Relaxed structures: amorphous SiO2/HfO2 with an oxide layer of 50% Ti and 50% W

Each slab has the added oxide between SiO2 below and HfO2 above. Learned potentials melted, quenched and relaxed it. DFT then relaxed only its middle, for up to 12 steps.

A slab (Hf24O116Si24Ti4W4), relaxed in r2SCAN:
172
Lattice="10.5 0 0 0 10.5 0 0 0 30" pbc="T T F"
O 9.397 2.346 5.301
O 0.727 4.237 5.335
O 8.346 4.826 5.308
Si 9.644 3.925 5.703
O 1.41 1.772 5.771
O 10.32 10.194 5.792
O 6.551 6.678 5.915
O 3.377 3.662 5.978
Si 10.37 1.303 6.087
Si 1.814 3.294 6.181
O 2.364 9.515 6.296
Si 7.235 5.285 6.425
O 4.699 8.564 6.52
O 6.019 4.172 6.57
Si 0.819 9.331 6.747
O 4.219 6.012 6.84
Si 5.361 7.169 6.907
Si 4.443 4.417 6.962
O 0.429 7.787 7.075
O 9.6 4.135 7.29
Si 3.451 9.07 7.424
O 9.992 1.498 7.669
O 1.483 3.366 7.779
O 7.773 5.666 7.934
O 0.869 9.965 8.247
O 2.749 7.837 8.262
Si 0.24 4.218 8.408
Si 1.226 7.245 8.424
O 5.928 7.349 8.434
O 4.053 10.207 8.427
O 4.112 3.984 8.487
O 0.948 5.666 8.52
Si 10.428 0.563 8.922
Si 7.238 6.686 9.09
O 9.174 10.21 9.436
O 8.255 7.817 9.639
O 9.809 3.859 9.697
O 0.71 7.789 9.823
Si 4.397 0.306 9.888
Si 3.551 3.393 9.88
O 5.946 0.743 9.966
O 3.668 1.769 10.032
O 0.765 1.268 10.145
O 1.969 3.606 10.298
O 6.781 5.864 10.39
Si 8.683 9.12 10.515
O 8.227 1.852 10.591
O 4.391 4.292 10.93
Si 9.057 3.178 10.973
O 4.064 9.667 11.018
Si 7.042 0.876 11.146
Si 1.218 2.452 11.202
Si 0.627 7.894 11.406
O 7.521 9.839 11.369
O 9.813 8.801 11.634
O 3.962 6.943 11.679
O 8.015 4.081 11.787
O 10.329 2.867 11.926
Si 7.2 5.46 11.886
O 1.927 8.579 12.023
Si 4.327 5.408 12.105
O 0.354 6.433 12.075
Si 3.544 8.503 12.062
O 6.472 1.48 12.529
O 2.217 2.285 12.485
O 8.244 6.497 12.551
O 5.832 5.385 12.747
O 3.247 4.778 13.149
Si 9.703 6.252 13.199
Si 2.886 3.25 13.625
O 4.002 8.809 13.569
O 9.882 4.847 13.98
O 4.193 2.473 14.135
Ti 5.799 1.64 14.223
O 10.006 7.328 14.379
O 10.298 0.879 14.729
O 8.208 9.499 14.717
O 5.51 0.047 14.894
O 1.894 3.524 14.894
O 7.562 6.772 15.173
Ti 4.304 9.199 15.359
O 6.664 2.655 15.506
Hf 0.427 4.547 15.564
W 8.787 8.172 15.59
O 2.543 8.221 15.869
O 5.229 7.858 16.088
W 10.041 1.244 16.36
O 9.992 3.076 16.468
O 10.371 8.579 16.56
Ti 6.53 6.764 16.682
O 8.506 0.481 16.913
O 3.952 10.256 16.921
O 0.906 5.901 17.023
O 5.09 5.228 17.105
Ti 1.476 7.849 17.097
O 0.954 0.49 17.244
Hf 6.346 3.552 17.189
O 7.814 8.068 17.219
O 7.691 5.135 17.264
O 4.983 2.373 18.401
Hf 4.399 0.441 18.61
O 7.446 2.359 18.577
O 1.838 9.178 18.636
O 2.667 6.837 18.733
O 10.01 1.583 18.824
O 2.737 4.282 18.779
Hf 8.034 0.425 18.934
O 6.158 7.024 18.867
O 9.762 4.478 18.961
Hf 4.431 5.509 19.04
O 9.788 7.128 19.014
O 6.241 10.077 18.975
O 2.514 1.21 19.111
Hf 1.064 5.377 19.139
O 9.731 9.669 19.05
W 0.88 0.246 19.235
O 6.24 4.542 19.227
Hf 8.028 5.488 19.248
O 4.168 9.342 20.097
Hf 6.209 2.843 20.322
Hf 2.908 2.899 20.34
Hf 2.611 8.085 20.336
Hf 5.98 8.376 20.282
Hf 9.669 2.944 20.369
W 9.594 8.222 20.413
O 7.997 9.18 20.539
O 1.045 3.83 20.573
O 8.016 4.042 20.746
O 4.429 4.113 20.662
O 0.782 1.248 20.83
O 7.997 1.419 20.79
O 4.55 1.516 20.802
O 0.977 6.668 20.8
O 8.175 6.81 20.849
O 4.393 6.875 20.759
O 0.763 9.219 20.766
O 2.713 2.628 22.447
O 6.214 2.63 22.448
O 9.707 2.632 22.449
O 2.713 7.88 22.459
O 6.214 7.882 22.46
O 9.706 7.883 22.461
O 2.715 0.101 22.644
O 6.216 0.102 22.647
O 9.714 0.104 22.647
O 2.716 5.355 22.65
O 6.217 5.355 22.652
O 9.716 5.357 22.654
Hf 0.965 1.217 22.93
Hf 4.467 1.216 22.93
Hf 7.964 1.22 22.933
Hf 0.965 6.469 22.944
Hf 4.467 6.468 22.944
Hf 7.965 6.473 22.947
Hf 2.716 3.879 24.033
Hf 6.216 3.879 24.035
Hf 9.715 3.881 24.036
Hf 2.715 9.135 24.039
Hf 6.215 9.134 24.042
Hf 9.714 9.136 24.043
O 0.964 2.587 24.401
O 4.465 2.586 24.402
O 7.963 2.587 24.407
O 0.962 7.84 24.414
O 4.464 7.839 24.416
O 7.962 7.84 24.422
O 0.969 5.027 24.467
O 4.465 5.026 24.466
O 7.967 5.028 24.468
O 0.966 10.282 24.461
O 4.464 10.282 24.462
O 7.965 10.284 24.464

A slab (Hf24O116Si24Ti4W4), relaxed in r2SCAN:
172
Lattice="10.5 0 0 0 10.5 0 0 0 30" pbc="T T F"
O 9.19 0.723 5.21
O 6.332 1.3 5.189
O 3.861 0.31 5.353
O 1.359 10.039 5.436
O 3.289 8.157 5.616
O 3.444 5.372 5.769
Si 7.74 1.018 5.964
Si 4.929 1.329 6.043
Si 2.856 9.693 5.999
Si 10.483 0.13 6.081
O 4.402 2.863 6.123
Si 3.821 6.833 6.395
O 5.456 6.79 6.412
Si 3.469 4.04 6.718
O 7.414 4.981 6.682
O 7.447 10.14 6.745
O 1.947 3.514 6.768
O 8.003 7.577 6.778
O 9.841 3.925 6.916
O 0.426 1.409 6.951
O 7.867 2.301 6.95
O 9.927 9.384 6.954
Si 6.879 6.454 7.107
Si 0.567 2.962 7.343
Si 8.284 3.799 7.378
Si 8.409 9.022 7.383
O 5.157 0.792 7.577
O 3.045 9.826 7.629
O 3.082 6.84 7.874
O 3.98 4.497 8.223
O 5.314 8.679 8.397
Si 4.472 10.071 8.402
O 6.716 6.516 8.726
O 0.556 2.949 8.961
O 8.104 3.951 8.97
O 8.279 9.181 8.975
Si 3.463 5.779 9.053
Si 5.765 7.55 9.502
O 4.478 6.672 9.937
O 3.818 9.97 9.939
O 2.444 4.977 9.995
Si 1.068 4.082 10.118
O 0.157 5.463 10.344
O 8.007 1.856 10.451
Si 7.679 3.465 10.453
O 1.554 8.078 10.509
Si 8.187 8.722 10.521
O 6.668 8.119 10.722
O 6.134 3.902 10.843
O 9.39 7.683 10.764
Si 0.342 6.998 11.001
Si 2.702 9.251 10.954
O 1.358 2.982 11.271
O 1.906 0.1 11.468
O 8.302 9.975 11.523
O 8.543 4.042 11.732
Si 8.571 1.042 11.761
Si 1.237 1.513 11.997
O 3.631 8.405 12.033
O 10.149 1.245 12.078
Si 5.303 4.272 12.219
O 4.743 5.792 12.248
O 4.159 3.119 12.401
O 0.514 6.788 12.585
Si 4.098 7.124 12.949
O 7.741 1.715 12.991
O 2.005 1.853 13.397
Ti 7.965 3.468 13.384
O 6.302 4.148 13.508
Si 3.448 2.512 13.736
O 2.834 6.56 13.752
Si 1.244 6.533 14.002
O 5.184 7.638 14.067
O 4.303 1.165 14.327
O 0.853 5.052 14.561
O 8.932 0.343 14.853
O 3.524 3.591 14.899
O 8.854 3.781 14.918
O 0.844 7.617 15.103
Ti 10.278 4.378 15.827
O 6.934 6.517 15.826
W 5.42 7.494 15.947
O 4.575 9.283 15.96
W 4.462 0.645 16.072
O 4.214 6.274 16.343
O 6.661 0.216 16.419
W 8.433 10.446 16.423
O 0.522 2.832 16.536
O 8.621 8.582 16.545
O 2.844 0.787 16.702
Hf 4.274 4.151 16.684
O 0.31 10.079 16.716
O 5.094 2.196 16.762
O 9.681 5.817 16.803
Hf 0.456 8.116 16.966
Ti 0.571 1.265 17.403
O 9.166 1.214 17.577
Hf 8.072 6.862 17.607
O 6.127 8.095 17.577
O 2.767 3.927 17.781
O 5.725 4.491 18.019
O 2.061 8.045 17.991
O 9.727 7.697 18.579
O 1.119 1.493 19.169
O 8.163 4.947 19.283
O 4.252 10.008 19.387
O 0.363 4.023 19.453
O 7.433 7.341 19.479
O 4.353 7.437 19.53
O 7.814 9.884 19.52
O 4.278 2.359 19.573
Hf 2.386 3.293 19.619
O 7.796 2.488 19.701
Hf 5.983 3.5 19.677
Hf 5.924 8.774 19.727
Hf 2.664 8.694 19.784
O 0.641 9.404 19.921
Ti 9.362 8.816 20.106
W 9.291 3.768 20.199
O 3.097 4.801 20.544
Hf 4.252 0.9 21.041
O 5.957 5.009 20.952
Hf 0.817 0.636 21.112
Hf 7.684 0.845 21.064
Hf 7.643 6.224 21.114
Hf 4.186 6.27 21.134
O 5.97 10.234 21.215
O 2.588 10.211 21.288
O 2.356 2.211 21.445
O 9.601 2.296 21.38
O 9.414 10.313 21.404
O 5.981 2.229 21.511
O 2.633 7.543 21.46
O 6.014 7.557 21.532
O 9.178 7.623 21.459
O 9.207 4.848 21.589
O 0.709 1.111 23.185
O 4.205 1.112 23.187
O 7.708 1.112 23.186
O 0.709 6.362 23.19
O 4.206 6.362 23.191
O 7.705 6.364 23.19
O 0.706 3.633 23.378
O 4.207 3.634 23.383
O 7.707 3.634 23.381
O 0.706 8.883 23.381
O 4.21 8.886 23.38
O 7.706 8.883 23.384
Hf 2.456 2.516 23.671
Hf 5.956 2.517 23.671
Hf 9.456 2.516 23.671
Hf 2.458 7.766 23.674
Hf 5.955 7.765 23.677
Hf 9.456 7.766 23.675
Hf 0.707 5.099 24.769
Hf 4.206 5.1 24.772
Hf 7.707 5.1 24.77
Hf 7.707 10.349 24.769
Hf 0.707 10.351 24.767
Hf 4.208 10.351 24.768
O 2.455 1.14 25.143
O 5.957 1.134 25.138
O 9.456 1.136 25.139
O 2.456 6.39 25.146
O 5.954 6.385 25.146
O 9.457 6.387 25.144
O 2.454 3.948 25.197
O 5.958 3.945 25.2
O 9.457 3.946 25.198
O 2.458 9.2 25.196
O 5.956 9.194 25.205
O 9.457 9.196 25.201

A slab (Hf24O116Si24Ti4W4), relaxed in r2SCAN:
172
Lattice="10.5 0 0 0 10.5 0 0 0 30" pbc="T T F"
O 3.067 4.83 5.354
O 4.667 7.1 5.422
O 5.625 4.54 5.474
O 2.52 8.545 5.549
O 5.421 1.825 5.735
O 1.335 2.779 5.764
O 0.708 10.421 5.806
Si 4.436 5.567 5.868
O 0.04 7.7 5.884
O 4.965 9.688 5.867
O 9.241 5.176 5.995
O 7.597 3.036 6.233
Si 4.02 8.399 6.158
O 3.071 0.876 6.255
Si 5.995 3.208 6.339
Si 1.106 8.886 6.267
Si 1.522 1.25 6.369
Si 2.011 4.146 6.396
Si 4.64 0.647 6.5
Si 10.241 6.297 6.662
O 1.077 5.396 6.85
Si 8.636 4.002 6.964
O 4.352 5.691 7.489
O 9.753 3.099 7.705
O 2.792 3.655 7.749
O 3.855 8.33 7.788
O 1.115 1.322 7.914
O 5.402 3.393 7.863
O 1.316 8.785 7.893
O 5.012 0.699 8.085
O 7.817 4.798 8.12
O 9.558 6.74 8.081
Si 4.153 4.334 8.348
Si 10.461 2.067 8.723
Si 2.661 8.774 8.81
Si 8.626 5.834 9.05
O 9.406 1.021 9.435
O 3.105 10.173 9.506
Si 4.521 0.465 9.624
O 7.491 6.683 9.791
O 0.708 2.836 9.944
O 4.033 4.762 9.87
O 2.478 7.761 10.041
O 9.503 4.995 10.095
O 4.215 1.828 10.473
O 5.644 10.122 10.465
Si 9.386 0.398 10.946
O 10.069 9.423 10.941
Si 4.227 5.279 11.385
Si 7.076 6.637 11.351
O 5.569 6.138 11.548
O 7.9 0.223 11.611
Si 0.659 2.716 11.557
Si 2.706 7.754 11.642
Si 9.629 5.345 11.682
O 10.276 6.826 11.665
O 7.17 8.201 11.721
Si 6.622 9.717 11.694
O 10.202 1.436 11.9
Si 3.79 2.422 11.94
O 3.006 6.189 11.943
O 2.166 2.415 12.101
Si 10.413 8.359 12.131
O 3.957 8.668 12.131
O 4.295 3.928 12.23
O 0.013 4.075 12.207
O 8.073 5.623 12.154
O 1.499 8.447 12.45
O 4.646 1.634 13.075
O 5.947 9.754 13.212
O 9.537 8.758 13.423
Si 4.508 9.06 13.6
O 10.012 5.772 14.199
O 3.719 10.182 14.536
O 4.249 7.835 14.636
O 0.046 0.774 14.779
Hf 8.824 9.918 14.813
O 7.701 1.049 14.869
Ti 4.53 1.353 14.864
O 3.375 2.57 15.248
O 7.042 6.196 15.203
O 1.39 7.671 15.239
W 0.308 6.269 15.627
O 7.256 8.896 15.774
Ti 3.03 8.516 15.939
O 7.442 3.754 15.969
O 1.447 4.942 16.193
O 4.853 4.631 16.346
Ti 7.499 2.021 16.375
O 1.946 10.01 16.44
W 0.5 0.576 16.48
O 5.615 1.558 16.529
O 9.763 9.638 16.522
W 6.537 5.299 16.55
Hf 3.019 3.819 16.794
O 9.542 6.64 16.827
O 4.74 9.341 16.882
O 9.288 1.644 17.015
O 1.585 2.05 17.045
O 5.758 6.965 17.321
W 6.331 8.677 17.265
O 2.907 7.582 17.423
O 7.434 5.225 18.284
O 7.29 2.315 18.409
O 3.721 2.768 18.434
O 6.735 10.24 18.411
O 3.12 5.163 18.48
O 7.717 8.016 18.554
O 0.364 0.311 18.662
O 0.222 8.031 18.745
O 3.679 0.311 18.839
Hf 5.416 1.5 18.781
O 0.222 5.596 18.827
O 0.293 2.803 19.006
Hf 1.903 6.777 18.962
Ti 9.21 6.95 19.028
Hf 2.036 1.654 19.141
Hf 9.124 1.731 19.081
O 5.537 3.107 20.091
O 5.46 8.378 20.064
Hf 3.816 4.311 20.19
Hf 7.143 4.421 20.151
O 2.204 8.371 20.214
Hf 7.245 9.289 20.245
Hf 0.3 9.447 20.211
Hf 0.238 4.28 20.303
Hf 3.881 9.503 20.316
O 8.833 3.23 20.425
O 8.94 0.326 20.546
O 2.16 3.13 20.531
O 9.077 8.292 20.533
O 8.91 5.744 20.588
O 1.905 0.37 20.746
O 5.59 0.422 20.652
O 5.478 5.547 20.7
O 2.026 5.684 20.735
O 0.246 4.512 22.345
O 3.743 4.51 22.346
O 7.243 4.511 22.345
O 0.245 9.762 22.343
O 3.743 9.76 22.344
O 7.245 9.761 22.342
O 0.246 1.789 22.538
O 3.745 1.788 22.539
O 7.244 1.788 22.537
O 0.246 7.038 22.539
O 3.745 7.037 22.541
O 7.246 7.037 22.538
Hf 1.994 0.675 22.828
Hf 5.494 0.675 22.827
Hf 8.995 0.675 22.826
Hf 1.994 5.924 22.83
Hf 5.495 5.924 22.83
Hf 8.995 5.924 22.829
Hf 0.246 3.26 23.928
Hf 3.745 3.26 23.929
Hf 7.245 3.26 23.928
Hf 0.245 8.511 23.928
Hf 3.746 8.51 23.929
Hf 7.246 8.51 23.925
O 1.992 4.555 24.305
O 5.494 4.556 24.304
O 8.995 4.553 24.301
O 1.993 9.805 24.302
O 5.496 9.806 24.301
O 8.993 9.804 24.299
O 1.996 2.113 24.352
O 5.495 2.114 24.352
O 8.994 2.113 24.351
O 1.995 7.364 24.354
O 5.496 7.365 24.352
O 8.995 7.363 24.353

A slab (Hf24O116Si24Ti4W4), relaxed in r2SCAN:
172
Lattice="10.5 0 0 0 10.5 0 0 0 30" pbc="T T F"
O 4.816 9.271 5.291
O 5.303 1.534 5.417
O 2.946 6.941 5.514
O 7.318 10.379 5.502
O 1.127 8.597 5.605
O 5.71 4.229 5.718
Si 5.718 0.02 5.864
O 1.994 0.681 5.934
O 5.503 6.865 5.999
Si 4.252 7.87 6.007
O 0.053 6.23 6.081
O 7.854 5.862 6.217
Si 1.434 7.113 6.2
O 9.991 10.393 6.208
Si 5.011 2.874 6.299
O 3.381 3.003 6.265
O 0.699 2.908 6.374
Si 1.025 9.971 6.433
Si 8.499 0.38 6.514
O 8.59 2.023 6.492
Si 6.28 5.552 6.505
Si 2.096 2.129 6.69
Si 9.253 5.872 7.049
Si 9.8 2.844 7.221
O 5.594 0.103 7.488
O 3.852 8.416 7.473
O 9.397 4.352 7.588
O 5.571 2.79 7.844
O 1.685 7.072 7.819
O 1.512 9.627 7.963
O 8.112 10.235 7.957
O 6.005 5.307 8.106
O 2.183 1.842 8.295
O 9.069 6.907 8.312
Si 2.499 8.381 8.355
O 10.091 1.973 8.558
Si 6.66 10.375 8.669
Si 5.738 3.947 8.982
Si 0.991 1.9 9.404
O 5.998 9.01 9.358
O 4.353 4.175 9.784
Si 9.653 7.035 9.829
O 3.15 8.664 9.808
O 6.749 0.92 9.907
O 0.043 8.412 9.923
O 6.878 3.775 10.109
O 4.786 6.754 10.091
Si 4.739 8.372 10.178
O 0.982 0.531 10.281
O 1.112 3.255 10.279
O 10.39 5.664 10.29
O 2.374 5.61 10.611
Si 3.971 5.487 10.661
Si 10.48 9.83 10.733
O 9.009 10.459 10.687
O 8.423 7.21 10.862
Si 1.048 4.739 10.96
Si 7.712 0.738 11.22
Si 7.204 3.608 11.698
O 4.887 8.877 11.703
O 8.081 2.227 11.781
O 7.829 5.014 12.234
O 4.432 5.324 12.196
Si 8.101 6.627 12.338
O 0.318 9.421 12.275
O 7.052 10.258 12.331
O 5.935 3.27 12.65
O 0.902 4.486 12.559
Si 6.116 8.995 12.745
O 6.854 7.546 12.847
O 3.33 3.003 12.938
Si 4.58 4.004 13.117
O 0.961 1.506 13.241
O 9.305 6.89 13.399
Ti 1.664 3.161 13.646
Ti 1.045 10.306 13.631
O 2.718 9.604 13.94
O 5.48 9.351 14.184
O 4.52 4.531 14.639
O 4.125 7.249 14.926
Ti 9.38 7.255 15.193
O 0.07 10.187 15.212
W 3.956 9.45 15.291
O 1.779 3.241 15.394
O 4.037 0.679 15.722
O 8.398 8.612 15.737
O 9.285 2.199 15.876
O 8.422 5.879 15.898
W 4.276 5.857 15.979
O 0.407 7.13 16.223
O 6.928 0.605 16.476
W 10.091 0.868 16.546
O 6.029 4.921 16.49
O 2.627 5.418 16.542
O 2.855 8.826 16.609
O 5.3 9.167 16.819
O 1.09 1.481 17.232
Hf 7.413 9.427 17.314
Hf 5.259 1.003 17.437
W 7.439 5.559 17.427
O 4.252 2.855 17.494
Hf 2.236 3.291 17.479
O 4.694 6.794 17.465
Ti 0.998 6.389 17.742
O 9.18 0.081 17.966
O 0.712 4.536 18.027
O 7.389 7.274 18.023
O 8.548 4.36 18.128
Hf 4.003 8.573 18.365
O 3.691 0.09 18.641
O 6.299 2.142 18.872
O 10.059 6.508 18.909
O 2.271 7.323 18.852
O 6.272 10.038 18.899
O 3.229 4.734 18.975
O 6.33 5.148 19.07
O 2.201 2.4 19.315
Hf 4.939 3.677 19.322
Hf 9.937 4.358 19.713
O 9.806 2.436 19.785
O 10.194 9.027 19.922
O 4.611 7.531 20.062
Hf 9.93 0.501 20.257
Hf 3.02 1.047 20.42
Hf 2.971 6.076 20.376
Hf 6.259 0.852 20.469
Hf 6.356 6.569 20.51
O 4.649 2.335 20.745
Hf 9.601 7.387 20.678
O 7.765 7.908 20.71
O 1.083 5.306 20.874
O 8.438 5.287 20.865
O 1.284 0.176 20.993
O 8.12 0.19 20.984
O 4.733 5.132 21.013
O 4.663 10.298 21.039
O 2.931 1.172 22.602
O 6.427 1.169 22.603
O 9.932 1.168 22.608
O 2.933 6.422 22.61
O 6.429 6.419 22.612
O 9.928 6.418 22.612
O 2.926 3.896 22.804
O 6.427 3.894 22.803
O 9.932 3.891 22.803
O 2.927 9.147 22.807
O 6.43 9.141 22.802
O 9.928 9.143 22.799
Hf 1.179 5.007 23.096
Hf 4.678 5.009 23.097
Hf 8.181 5.008 23.094
Hf 1.178 10.258 23.089
Hf 4.68 10.256 23.09
Hf 8.178 10.257 23.089
Hf 2.928 2.419 24.189
Hf 6.427 2.421 24.187
Hf 9.929 2.422 24.19
Hf 2.928 7.672 24.194
Hf 6.43 7.67 24.194
Hf 9.929 7.674 24.191
O 1.186 1.126 24.562
O 4.68 1.126 24.561
O 8.172 1.129 24.559
O 1.177 3.566 24.622
O 4.675 3.566 24.618
O 8.18 3.568 24.614
O 1.185 6.379 24.566
O 4.679 6.376 24.571
O 8.181 6.378 24.567
O 1.174 8.819 24.616
O 4.68 8.816 24.615
O 8.18 8.82 24.615

A slab (Hf24O116Si24Ti4W4), relaxed in r2SCAN:
172
Lattice="10.5 0 0 0 10.5 0 0 0 30" pbc="T T F"
O 3.835 1.949 5.342
O 5.42 7.312 5.34
O 4.566 9.791 5.424
O 7.179 9.641 5.502
O 4.214 4.76 5.589
O 2.009 0.063 5.775
O 0.617 8.298 5.832
O 9.753 10.49 5.834
O 2.869 7.014 5.879
Si 5.799 8.831 5.907
Si 3.579 0.453 5.985
O 0.619 5.64 5.968
Si 4.319 6.324 6.084
O 7.817 1.751 6.191
Si 3.627 3.347 6.188
Si 8.202 0.136 6.314
Si 0.658 9.84 6.33
O 2.006 3.444 6.365
Si 1.352 7.005 6.428
O 9.778 3.491 6.476
Si 0.667 4.243 6.798
Si 8.435 2.931 7.176
O 5.976 8.555 7.5
O 3.978 0.544 7.563
O 4.425 3.103 7.583
O 7.401 4.099 7.699
O 4.625 6.351 7.687
O 0.725 9.852 7.939
O 8.092 10.269 7.908
O 1.272 7.04 8.061
Si 4.677 1.736 8.422
O 0.771 4.534 8.396
O 8.822 2.155 8.543
Si 5.634 7.336 8.513
O 6.238 1.427 8.746
Si 7.788 0.97 8.957
O 6.863 6.361 8.962
Si 7.211 4.823 9.165
Si 1.149 5.906 9.201
Si 0.814 10.213 9.506
O 3.89 1.653 9.82
O 5.12 7.957 9.904
O 2.349 9.937 9.941
O 0.482 1.257 9.957
O 6.003 4.055 9.952
O 2.478 5.725 10.107
O 8.468 5.01 10.176
O 0.037 6.482 10.174
O 7.97 0.115 10.322
O 10.295 9.345 10.41
Si 3.317 0.458 10.755
Si 9.137 6.313 10.931
O 8.361 7.763 10.857
Si 8.787 9.353 11.013
Si 4.763 8.41 11.418
O 4.469 10.008 11.39
Si 5.534 4.126 11.498
Ti 0.769 1.921 11.636
Si 3.021 6.058 11.6
O 0.449 3.685 11.8
O 4.386 5.205 11.766
O 3.406 7.613 11.814
O 2.449 1.257 11.876
O 5.033 2.678 12.032
O 6.851 4.492 12.391
O 9.511 5.922 12.466
O 5.927 8.045 12.508
O 8.615 9.757 12.561
O 7.964 2.013 12.769
O 1.953 5.695 12.769
O 10.409 1.186 13.082
Ti 0.38 4.925 13.188
Si 7.49 3.4 13.389
O 5.776 0.579 13.548
Si 5.061 2.009 13.499
Ti 7.609 0.254 13.739
Si 6.399 7.89 14.076
O 3.649 2.08 14.235
O 8.73 3.958 14.304
O 6.138 3.003 14.367
O 0.836 3.405 14.417
Ti 9.93 2.107 14.516
O 7.194 6.568 14.535
O 7.195 9.185 14.611
O 4.935 7.944 14.901
O 0.029 5.863 15.114
O 8.183 1.375 15.269
Hf 2.376 2.471 15.644
O 0.647 1.315 15.657
O 2.589 9.555 15.734
Hf 8.429 5.566 15.771
W 4.282 9.131 16.157
O 5.309 10.498 16.426
Hf 6.568 2.473 16.451
O 2.171 4.263 16.559
O 7.184 4.262 16.573
W 0.935 5.565 16.777
O 1.774 7.129 16.823
O 4.591 2.619 16.904
O 9.634 9.808 16.887
Hf 1.02 10.262 17.074
O 2.619 1.193 17.18
O 8.359 7.21 17.173
O 9.775 4.918 17.253
O 4.134 8.225 17.655
O 7.479 1.782 18.13
Hf 8.735 0.168 18.42
O 0.168 1 18.487
W 3.905 1.829 18.597
O 6.383 6.367 18.632
O 1.053 5.811 18.731
O 1.59 9.102 18.666
O 6.9 9.238 18.689
W 7.76 7.512 18.829
Hf 2.694 7.239 18.997
O 4.206 0.162 19.245
O 3.754 5.562 19.261
O 2.494 2.489 19.389
O 5.33 2.596 19.371
O 9.219 8.979 19.503
O 8.85 6.533 19.867
O 9.316 3.71 20.053
Hf 0.338 2.229 20.244
Hf 7.312 2.459 20.167
O 8.999 1.191 20.259
Hf 5.332 5.929 20.338
O 4.129 7.863 20.336
Hf 0.475 9.296 20.337
Hf 5.501 9.414 20.309
Hf 10.411 5.374 20.373
O 1.31 7.494 20.737
O 6.534 0.616 20.814
O 6.619 4.288 20.808
O 6.649 7.676 20.77
O 1.29 0.535 20.884
O 1.25 4.012 20.89
O 0.115 2.337 22.464
O 5.36 2.353 22.462
O 0.118 5.84 22.465
O 5.363 5.842 22.463
O 0.111 9.345 22.458
O 5.362 9.34 22.455
O 2.639 2.346 22.662
O 7.888 2.346 22.657
O 2.642 5.844 22.658
O 7.893 5.84 22.652
O 2.639 9.345 22.651
O 7.885 9.342 22.662
Hf 1.523 0.594 22.944
Hf 6.776 0.594 22.944
Hf 1.526 4.095 22.95
Hf 6.772 4.095 22.947
Hf 1.526 7.595 22.942
Hf 6.775 7.589 22.944
Hf 4.11 2.346 24.048
Hf 9.36 2.341 24.046
Hf 4.111 5.845 24.048
Hf 9.359 5.84 24.045
Hf 4.109 9.344 24.039
Hf 9.362 9.341 24.043
O 0.153 0.589 24.418
O 5.402 0.596 24.411
O 0.152 4.09 24.42
O 5.404 4.097 24.422
O 0.153 7.596 24.412
O 5.403 7.595 24.415
O 2.962 0.593 24.47
O 8.213 0.595 24.471
O 2.962 4.098 24.479
O 8.212 4.095 24.474
O 2.962 7.598 24.469
O 8.213 7.587 24.471
